Relaxed structures from a DFT study of tBuNH2 adsorbed on Ru(0001), with a full layer of H in fcc hollows

They can include metastable forms and reference structures, such as a clean host or a free molecule. Learned potentials proposed many of the starting structures, and made any amorphous part.

A slab (C4H27NRu64), relaxed in r2SCAN+rVV10 with the first 32 atoms held:
96
Lattice="10.788 0 0 -5.394 9.3427 0 0 0 28" pbc="T T F"
Ru 0 1.557 5
Ru 2.697 1.557 5
Ru 5.394 1.557 5
Ru 8.091 1.557 5
Ru -1.349 3.893 5
Ru 1.349 3.893 5
Ru 4.045 3.893 5
Ru 6.743 3.893 5
Ru -2.697 6.229 5
Ru 0 6.229 5
Ru 2.697 6.229 5
Ru 5.394 6.229 5
Ru -4.045 8.564 5
Ru -1.349 8.564 5
Ru 1.349 8.564 5
Ru 4.045 8.564 5
Ru 1.349 0.779 7.126
Ru 4.045 0.779 7.126
Ru 6.743 0.779 7.126
Ru 9.44 0.779 7.126
Ru 0 3.114 7.126
Ru 2.697 3.114 7.126
Ru 5.394 3.114 7.126
Ru 8.091 3.114 7.126
Ru -1.349 5.45 7.126
Ru 1.349 5.45 7.126
Ru 4.045 5.45 7.126
Ru 6.743 5.45 7.126
Ru -2.697 7.786 7.126
Ru 0 7.786 7.126
Ru 2.697 7.786 7.126
Ru 5.394 7.786 7.126
Ru 0.011 1.55 9.249
Ru 5.396 1.556 9.225
Ru 8.098 1.556 9.225
Ru -1.346 3.888 9.221
Ru 1.354 3.889 9.231
Ru 4.052 3.888 9.221
Ru 6.747 3.889 9.238
Ru -2.694 6.228 9.225
Ru 0.005 6.224 9.229
Ru 2.703 6.225 9.23
Ru 5.4 6.227 9.225
Ru -1.344 8.563 9.232
Ru 1.354 8.562 9.227
Ru 4.052 8.563 9.232
Ru 2.695 1.549 9.252
Ru -4.041 8.569 9.252
Ru 4.064 0.772 11.336
Ru 6.748 0.778 11.329
Ru 9.436 0.773 11.337
Ru -0.005 3.121 11.331
Ru 2.718 3.123 11.333
Ru 5.399 3.111 11.332
Ru 8.101 3.11 11.332
Ru -1.346 5.446 11.328
Ru 4.053 5.446 11.332
Ru 6.749 5.445 11.332
Ru 1.356 5.45 11.332
Ru -2.684 7.771 11.328
Ru 0.011 7.78 11.333
Ru 2.7 7.78 11.333
Ru 5.396 7.769 11.331
Ru 1.355 0.767 11.441
H 1.359 2.52 12.315
H -2.576 9.28 12.338
H 5.282 9.273 12.339
H -1.314 2.317 12.387
H 4.024 2.315 12.386
H 6.754 2.335 12.368
H -2.692 4.665 12.37
H -0.002 4.671 12.368
H 2.715 4.669 12.373
H 5.409 4.667 12.371
H -4.039 7.012 12.366
H -1.325 6.99 12.367
H 1.357 7.003 12.374
H 4.044 6.989 12.368
H 0.015 9.335 12.374
H 2.7 9.341 12.372
N 1.356 1.002 14.029
H 0.554 1.625 14.086
H 2.181 1.597 14.078
H -2.811 7.905 14.274
H 5.485 7.921 14.278
C -2.798 8.555 15.149
H -1.891 9.165 15.104
H 4.584 9.2 15.101
C 1.348 0.085 15.202
C 5.481 8.575 15.15
H -2.744 7.929 16.041
H 5.414 7.954 16.045
C 1.356 0.932 16.48
H 0.476 1.578 16.523
H 2.249 1.561 16.523
H 1.35 0.291 17.364

A slab (C4H27NRu64), relaxed in r2SCAN+rVV10 with the first 32 atoms held:
96
Lattice="10.788 0 0 -5.394 9.3427 0 0 0 28" pbc="T T F"
Ru 0 1.557 5
Ru 2.697 1.557 5
Ru 5.394 1.557 5
Ru 8.091 1.557 5
Ru -1.349 3.893 5
Ru 1.349 3.893 5
Ru 4.045 3.893 5
Ru 6.743 3.893 5
Ru -2.697 6.229 5
Ru 0 6.229 5
Ru 2.697 6.229 5
Ru 5.394 6.229 5
Ru -4.045 8.564 5
Ru -1.349 8.564 5
Ru 1.349 8.564 5
Ru 4.045 8.564 5
Ru 1.349 0.779 7.126
Ru 4.045 0.779 7.126
Ru 6.743 0.779 7.126
Ru 9.44 0.779 7.126
Ru 0 3.114 7.126
Ru 2.697 3.114 7.126
Ru 5.394 3.114 7.126
Ru 8.091 3.114 7.126
Ru -1.349 5.45 7.126
Ru 1.349 5.45 7.126
Ru 4.045 5.45 7.126
Ru 6.743 5.45 7.126
Ru -2.697 7.786 7.126
Ru 0 7.786 7.126
Ru 2.697 7.786 7.126
Ru 5.394 7.786 7.126
Ru 0.004 1.553 9.225
Ru 2.704 1.552 9.225
Ru 5.401 1.554 9.234
Ru 8.094 1.553 9.234
Ru -1.345 3.891 9.233
Ru 1.353 3.893 9.225
Ru 4.052 3.889 9.233
Ru 6.746 3.889 9.239
Ru -2.691 6.227 9.24
Ru 0.005 6.228 9.234
Ru 2.702 6.227 9.236
Ru 5.397 6.226 9.239
Ru -4.039 8.56 9.227
Ru -1.342 8.562 9.234
Ru 1.353 8.561 9.236
Ru 4.05 8.562 9.234
Ru 1.355 0.794 11.309
Ru 4.04 0.782 11.343
Ru 6.75 0.773 11.343
Ru 9.46 0.781 11.338
Ru 0.019 3.102 11.305
Ru 2.696 3.103 11.3
Ru 5.404 3.114 11.34
Ru 8.099 3.116 11.338
Ru -1.346 5.444 11.339
Ru 1.357 5.427 11.345
Ru 4.059 5.446 11.339
Ru 6.749 5.446 11.342
Ru -2.692 7.778 11.339
Ru 0.009 7.783 11.343
Ru 2.705 7.782 11.342
Ru 5.405 7.779 11.338
H 0.031 0.022 12.37
H 2.694 0.026 12.37
H 8.109 -0.001 12.376
H -1.313 2.336 12.365
H 4.026 2.328 12.38
H 6.755 2.327 12.379
H 0.028 4.639 12.38
H 2.689 4.639 12.379
H -2.684 4.663 12.386
H 5.403 4.662 12.385
H -4.034 7.01 12.385
H -1.338 7.005 12.379
H 1.36 6.992 12.374
H 4.057 7.005 12.379
H 0.002 9.341 12.378
H 1.201 2.095 13.413
H 2.475 2.616 14.315
H 1.056 3.463 14.323
N 1.456 2.521 14.356
H 9.95 1.105 14.523
H -4.067 9.172 14.513
C 1.633 0.339 15.429
H 2.723 0.414 15.429
C -0.535 1.62 15.437
H -0.997 2.61 15.439
C 0.981 1.71 15.539
H 9.87 1.061 16.291
H -4.064 9.073 16.281
C 1.422 2.449 16.794
H 2.509 2.546 16.836
H 0.979 3.446 16.844
H 1.1 1.892 17.674

A slab (C4H27NRu64), relaxed in rev-vdW-DF2 with the first 32 atoms held:
96
Lattice="10.8452 0 0 -5.4226 9.3922 0 0 0 28.1484" pbc="T T F"
Ru 0 1.565 5.027
Ru 2.711 1.565 5.027
Ru 5.423 1.565 5.027
Ru 8.134 1.565 5.027
Ru -1.356 3.914 5.027
Ru 1.356 3.914 5.027
Ru 4.066 3.914 5.027
Ru 6.779 3.914 5.027
Ru -2.711 6.262 5.027
Ru 0 6.262 5.027
Ru 2.711 6.262 5.027
Ru 5.423 6.262 5.027
Ru -4.066 8.609 5.027
Ru -1.356 8.609 5.027
Ru 1.356 8.609 5.027
Ru 4.066 8.609 5.027
Ru 1.356 0.783 7.164
Ru 4.066 0.783 7.164
Ru 6.779 0.783 7.164
Ru 9.49 0.783 7.164
Ru 0 3.131 7.164
Ru 2.711 3.131 7.164
Ru 5.423 3.131 7.164
Ru 8.134 3.131 7.164
Ru -1.356 5.479 7.164
Ru 1.356 5.479 7.164
Ru 4.066 5.479 7.164
Ru 6.779 5.479 7.164
Ru -2.711 7.827 7.164
Ru 0 7.827 7.164
Ru 2.711 7.827 7.164
Ru 5.423 7.827 7.164
Ru 0.011 1.559 9.296
Ru 2.71 1.558 9.298
Ru 5.426 1.564 9.274
Ru 8.14 1.564 9.274
Ru -1.353 3.909 9.271
Ru 1.361 3.91 9.28
Ru 4.074 3.909 9.271
Ru 6.783 3.91 9.285
Ru -2.708 6.26 9.274
Ru 0.005 6.258 9.278
Ru 2.717 6.258 9.278
Ru 5.429 6.259 9.274
Ru -4.062 8.614 9.297
Ru -1.351 8.608 9.28
Ru 1.361 8.608 9.277
Ru 4.073 8.608 9.28
Ru 4.082 0.776 11.395
Ru 6.784 0.781 11.389
Ru 9.488 0.777 11.396
Ru -0.003 3.136 11.391
Ru 2.729 3.138 11.392
Ru 5.428 3.127 11.392
Ru 8.143 3.126 11.392
Ru -1.352 5.475 11.388
Ru 1.363 5.478 11.392
Ru 4.074 5.475 11.391
Ru 6.784 5.474 11.392
Ru -2.7 7.815 11.388
Ru 0.009 7.822 11.392
Ru 2.715 7.822 11.392
Ru 5.424 7.814 11.39
Ru 1.362 0.772 11.481
H 4.049 2.329 12.45
H 6.788 2.346 12.437
H 1.365 2.504 12.391
H -2.706 4.691 12.439
H 0 4.696 12.436
H 2.727 4.695 12.441
H 5.436 4.692 12.439
H -1.337 7.029 12.435
H 1.363 7.04 12.441
H 4.069 7.029 12.436
H -4.06 7.051 12.434
H -2.603 9.334 12.415
H 5.323 9.329 12.415
H 0.013 9.386 12.442
H 2.715 9.39 12.44
H -1.325 2.331 12.451
N 1.362 1.004 14.184
H 0.543 1.623 14.224
H 2.19 1.609 14.223
H -2.829 7.957 14.391
H 5.506 7.981 14.396
C -2.818 8.593 15.288
C 5.51 8.618 15.291
H -1.902 9.206 15.259
H 4.606 9.248 15.264
C 1.355 0.08 15.354
H -2.766 7.943 16.173
H 5.447 7.969 16.177
C 1.365 0.91 16.648
H 2.264 1.544 16.7
H 0.479 1.562 16.702
H 1.359 0.253 17.531

A slab (C4H27NRu64), relaxed in vdW-DF2 with the first 32 atoms held:
96
Lattice="11.1785 0 0 -5.5893 9.6809 0 0 0 29.0136" pbc="T T F"
Ru 0 1.613 5.181
Ru 2.795 1.613 5.181
Ru 5.589 1.613 5.181
Ru 8.384 1.613 5.181
Ru -1.398 4.034 5.181
Ru 1.398 4.034 5.181
Ru 4.191 4.034 5.181
Ru 6.987 4.034 5.181
Ru -2.795 6.455 5.181
Ru 0 6.455 5.181
Ru 2.795 6.455 5.181
Ru 5.589 6.455 5.181
Ru -4.191 8.874 5.181
Ru -1.398 8.874 5.181
Ru 1.398 8.874 5.181
Ru 4.191 8.874 5.181
Ru 1.398 0.807 7.384
Ru 4.191 0.807 7.384
Ru 6.987 0.807 7.384
Ru 9.782 0.807 7.384
Ru 0 3.227 7.384
Ru 2.795 3.227 7.384
Ru 5.589 3.227 7.384
Ru 8.384 3.227 7.384
Ru -1.398 5.647 7.384
Ru 1.398 5.647 7.384
Ru 4.191 5.647 7.384
Ru 6.987 5.647 7.384
Ru -2.795 8.068 7.384
Ru 0 8.068 7.384
Ru 2.795 8.068 7.384
Ru 5.589 8.068 7.384
Ru 0.009 1.608 9.576
Ru 2.796 1.608 9.577
Ru 5.594 1.612 9.561
Ru 8.39 1.612 9.561
Ru -1.393 4.029 9.56
Ru 1.403 4.031 9.566
Ru 4.199 4.029 9.559
Ru 6.992 4.03 9.57
Ru -2.791 6.451 9.56
Ru 0.005 6.45 9.564
Ru 2.801 6.451 9.565
Ru 5.596 6.451 9.56
Ru -4.186 8.876 9.576
Ru -1.391 8.872 9.566
Ru 1.403 8.872 9.564
Ru 4.197 8.872 9.566
Ru 4.204 0.802 11.746
Ru 6.992 0.805 11.743
Ru 9.783 0.802 11.747
Ru 0.001 3.228 11.745
Ru 2.808 3.23 11.746
Ru 5.593 3.222 11.745
Ru 8.394 3.222 11.745
Ru -1.393 5.644 11.742
Ru 1.404 5.646 11.744
Ru 4.199 5.644 11.744
Ru 6.993 5.646 11.745
Ru -2.785 8.059 11.741
Ru 0.008 8.063 11.745
Ru 2.799 8.063 11.745
Ru 5.593 8.058 11.743
Ru 1.403 0.8 11.785
H 1.404 2.51 12.74
H -2.724 9.643 12.747
H 5.526 9.639 12.749
H -1.376 2.408 12.78
H 4.18 2.407 12.779
H 6.994 2.42 12.766
H -2.792 4.837 12.767
H 0.001 4.84 12.767
H 2.805 4.839 12.77
H 5.599 4.837 12.768
H -4.186 7.268 12.769
H -1.386 7.252 12.767
H 1.403 7.258 12.77
H 4.195 7.251 12.768
H 0.009 9.676 12.771
H 2.798 9.679 12.769
N 1.412 1.03 14.906
H 2.231 1.637 14.942
H 0.592 1.636 14.951
H -2.912 8.304 14.997
H 5.738 8.306 15.008
C -2.902 8.874 15.928
C 5.738 8.873 15.941
H -2 9.494 15.937
H 4.836 9.492 15.961
C 1.418 0.064 16.055
H -2.838 8.172 16.762
H 5.684 8.169 16.774
C 1.425 0.82 17.409
H 0.54 1.455 17.501
H 2.311 1.455 17.492
H 1.429 0.119 18.248
